Relaxed structures: Fddd RuGa2(001) on Fm-3m GeTe(111)

3 cells of RuGa2(001) on 4 of GeTe(111), with [310] along [01-1]; the film is strained by +3.1% and +3.0% in the plane and −1.7% along its normal. The learned potential PET-MAD placed the film on the substrate, for up to three pairs of terminations. DFT then relaxed up to 6 Å on each side of the interface, with the rest of the substrate held and the rest of the film rigid, and the same atoms of each slab alone.

The strained slab of Fddd RuGa2(001) alone (66 Ga and 33 Ru atoms), relaxed in r2SCAN+rVV10:
99
Lattice="4.2036 7.2808 0 -8.4071 0 0 0 0 34.56" pbc="T T F"
Ga -7.72 0.689 6.603
Ga -4.922 0.739 6.6
Ga -0.738 3.135 6.587
Ga -3.514 3.153 6.595
Ga -4.927 5.545 6.595
Ga 0.701 5.576 6.586
Ru -2.125 0.72 6.746
Ru -6.326 3.145 6.748
Ru -2.125 5.562 6.748
Ru -6.322 0.715 8.79
Ga -3.516 0.68 8.796
Ga -0.728 0.754 8.791
Ru -2.121 3.147 8.798
Ga 0.68 3.116 8.78
Ga -4.929 3.173 8.787
Ga -3.514 5.543 8.793
Ga -0.715 5.595 8.778
Ru 2.08 5.565 8.796
Ga -5.605 1.89 10.912
Ru -0.02 1.929 10.922
Ga -2.843 1.972 10.917
Ga -1.4 4.325 10.913
Ru -4.224 4.356 10.923
Ga 1.364 4.389 10.914
Ga 2.806 6.741 10.914
Ga -2.839 6.825 10.916
Ru -0.019 6.781 10.922
Ru -4.224 1.93 13.042
Ga -1.397 1.888 13.044
Ga -7.045 1.964 13.043
Ga -5.601 4.315 13.044
Ga -2.842 4.391 13.043
Ru -0.02 4.356 13.042
Ga -1.397 6.742 13.044
Ru -4.224 6.783 13.042
Ga 1.362 6.818 13.043
Ga -7.708 0.676 15.173
Ru -2.12 0.716 15.172
Ga -4.944 0.752 15.174
Ru -6.324 3.143 15.172
Ga -3.504 3.103 15.173
Ga -0.741 3.179 15.174
Ga 0.699 5.53 15.173
Ga -4.944 5.606 15.174
Ru -2.12 5.57 15.172
Ru -6.325 0.716 17.302
Ga -3.499 0.675 17.304
Ga -0.74 0.751 17.303
Ru -2.122 3.143 17.302
Ga 0.705 3.102 17.304
Ga -4.944 3.178 17.303
Ga -3.499 5.529 17.304
Ga -0.74 5.605 17.303
Ru 2.082 5.57 17.302
Ga -5.606 1.889 19.434
Ru -0.019 1.93 19.432
Ga -2.842 1.966 19.434
Ga -1.402 4.316 19.434
Ru -4.222 4.356 19.432
Ga 1.361 4.393 19.434
Ga 2.801 6.743 19.434
Ga -2.842 6.82 19.434
Ru -0.019 6.783 19.432
Ru -4.224 1.93 21.563
Ga -1.397 1.888 21.564
Ga -7.045 1.964 21.564
Ga -5.601 4.315 21.564
Ga -2.842 4.391 21.564
Ru -0.02 4.356 21.563
Ga -1.397 6.742 21.564
Ru -4.224 6.783 21.563
Ga 1.362 6.818 21.564
Ga -7.711 0.672 23.693
Ru -2.122 0.717 23.663
Ga -4.941 0.756 23.692
Ru -6.325 3.144 23.663
Ga -3.508 3.099 23.693
Ga -0.737 3.183 23.692
Ga 0.696 5.526 23.693
Ga -4.941 5.609 23.692
Ru -2.122 5.571 23.663
Ru -6.326 0.716 25.764
Ga -3.492 0.689 25.835
Ga -0.753 0.74 25.836
Ru -2.122 3.143 25.764
Ga 0.712 3.116 25.835
Ga -4.957 3.167 25.836
Ga -3.492 5.543 25.835
Ga -0.753 5.594 25.836
Ru 2.082 5.57 25.764
Ru -0.016 1.927 27.851
Ru -4.22 4.354 27.851
Ru -0.016 6.781 27.851
Ga -5.63 1.881 28.045
Ga -2.796 1.97 28.044
Ga -1.427 4.307 28.045
Ga 1.408 4.397 28.044
Ga 2.777 6.734 28.045
Ga -2.796 6.824 28.044
